Relaxed structures: AlAs/In0.25Ga0.75As0.5P0.5 on GaAs(001)

Each layer is strained to the substrate's lattice, and an alloy is one quasirandom cell.

A superlattice of the two layers (Al24As34Ga18In6P14), relaxed in r2SCAN:
96
Lattice="7.9917 0 0 0 7.9917 0 0 0 34.0051" pbc="T T T"
Al 3.976 0.024 0.71
Al 0.033 3.997 0.686
Al 0.024 7.981 0.666
Al 3.967 3.961 0.759
As 6.007 0.006 2.09
As 6.014 3.982 2.106
As 1.987 7.977 2.136
As 1.98 4.002 2.17
Al 6.006 1.991 3.538
Al 5.998 5.993 3.522
Al 1.986 1.987 3.557
Al 1.993 5.996 3.572
As 4.001 1.993 4.96
As 7.987 1.992 4.981
As 4.008 5.993 4.966
As 7.978 5.994 4.974
Al 3.999 3.992 6.389
Al 7.987 3.995 6.396
Al 3.999 7.99 6.391
Al 7.986 7.987 6.398
As 1.997 3.995 7.815
As 5.992 3.995 7.821
As 1.996 7.989 7.811
As 5.993 7.99 7.817
Al 1.993 1.993 9.239
Al 5.994 1.993 9.239
Al 1.993 5.996 9.241
Al 5.994 5.997 9.241
As 3.996 1.986 10.653
As 7.987 1.994 10.669
As 3.995 6.006 10.656
As 7.988 5.999 10.673
Al 3.995 0.002 12.098
Al 7.986 0.003 12.109
Al 3.999 3.995 12.05
Al 7.981 3.994 12.091
As 2 0.01 13.528
As 5.985 0.003 13.544
As 2.018 3.991 13.469
As 5.965 3.998 13.502
Al 2.024 2.03 14.934
Al 2.013 5.968 14.904
Al 5.96 2.019 14.954
Al 5.967 5.978 14.952
As 0.005 2.115 16.292
As 0.02 5.891 16.286
As 3.982 2.009 16.418
As 3.961 5.99 16.386
In 0.062 0.009 17.783
Ga 0.023 4.004 17.826
Ga 3.93 7.981 17.829
Ga 3.976 4.015 17.851
P 6.006 4.074 19.126
P 1.992 3.983 19.215
As 5.915 7.922 19.222
P 2.077 0.023 19.299
Ga 1.979 5.981 20.549
Ga 2.014 2.018 20.637
Ga 6.032 5.928 20.588
In 5.985 2.07 20.673
P 0.022 5.979 21.92
As 3.991 5.966 21.954
P 0.111 2.013 22.067
P 3.89 2.023 22.092
Ga 0.069 4.044 23.344
Ga 0.024 7.945 23.303
Ga 3.979 0.003 23.355
Ga 3.929 3.995 23.395
P 1.995 4.087 24.734
As 5.995 4.064 24.71
As 6.011 7.923 24.735
As 1.986 7.908 24.765
In 1.976 2.066 26.248
Ga 2.008 5.928 26.185
Ga 5.975 5.975 26.222
In 6.02 2.014 26.301
As 0.02 5.89 27.593
As 3.964 5.977 27.677
P 0.02 2.12 27.813
As 3.978 2.003 27.898
In 0.073 7.983 29.128
Ga 0.022 4.016 29.183
Ga 3.983 4.051 29.228
Ga 3.922 7.929 29.196
P 6.013 4.102 30.497
P 1.989 4.013 30.579
As 5.921 7.884 30.565
P 2.074 7.98 30.668
Ga 2.018 2.019 31.961
In 5.981 2.054 31.986
Ga 6.039 5.931 31.983
Ga 1.969 5.973 31.955
P 0.015 5.978 33.334
P 0.109 2.002 33.385
P 3.893 2.018 33.422
As 3.994 5.96 33.358
